Relaxed structures: Pm-3m TlCl(110) on F-43m BN(110)

4 cells of TlCl(110) on 9 of BN(110), with [001] along [1-1-4]; the film is strained by +0.9% and +0.9% in the plane and −0.6% along its normal. The learned potential PET-MAD placed the film on the substrate, for up to three pairs of terminations. DFT then relaxed up to 6 Å on each side of the interface, with the rest of the substrate held and the rest of the film rigid, and the same atoms of each slab alone.

The strained slab of Pm-3m TlCl(110) alone (28 Cl and 28 Tl atoms), relaxed in r2SCAN+rVV10:
56
Lattice="2.5531 7.2211 0 -10.2122 3.6106 0 0 0 30.24" pbc="T T F"
Tl -0.956 0.699 7.143
Tl -5.671 2.348 7.148
Cl -2.681 3.291 7.175
Tl 0.717 4.169 7.156
Cl -7.757 5.169 7.175
Tl -4.8 6.101 7.154
Cl -1.372 6.971 7.173
Cl -6.506 8.705 7.176
Tl -8.417 3.329 9.634
Tl -2.038 5.131 9.63
Cl -0.113 2.428 9.713
Cl -5.222 4.232 9.712
Cl 1.162 6.038 9.713
Cl -3.942 7.842 9.711
Tl -3.308 1.519 9.867
Tl -7.137 6.94 9.869
Tl -0.753 0.624 12.464
Tl -5.859 2.429 12.464
Cl -2.668 3.332 12.464
Tl 0.523 4.234 12.464
Cl -7.774 5.137 12.464
Tl -4.583 6.04 12.464
Cl -1.391 6.942 12.464
Cl -6.498 8.747 12.464
Tl -3.306 1.526 15.132
Cl -0.115 2.429 15.132
Tl -8.412 3.332 15.132
Cl -5.221 4.234 15.132
Tl -2.03 5.137 15.132
Cl 1.162 6.04 15.132
Tl -7.136 6.942 15.132
Cl -3.944 7.845 15.132
Tl -0.753 0.624 17.799
Tl -5.859 2.429 17.799
Cl -2.668 3.332 17.799
Tl 0.523 4.234 17.799
Cl -7.774 5.137 17.799
Tl -4.583 6.04 17.799
Cl -1.391 6.942 17.799
Cl -6.498 8.747 17.799
Tl -3.308 1.524 20.532
Tl -8.415 3.329 20.532
Tl -2.032 5.135 20.532
Tl -7.138 6.94 20.532
Cl -0.114 2.43 20.583
Cl -5.221 4.235 20.583
Cl 1.162 6.04 20.583
Cl -3.944 7.846 20.583
Cl -2.678 3.329 23.118
Cl -7.784 5.135 23.118
Cl -1.401 6.94 23.118
Cl -6.508 8.745 23.118
Tl -0.759 0.616 23.171
Tl -5.865 2.422 23.171
Tl 0.517 4.227 23.171
Tl -4.589 6.032 23.171
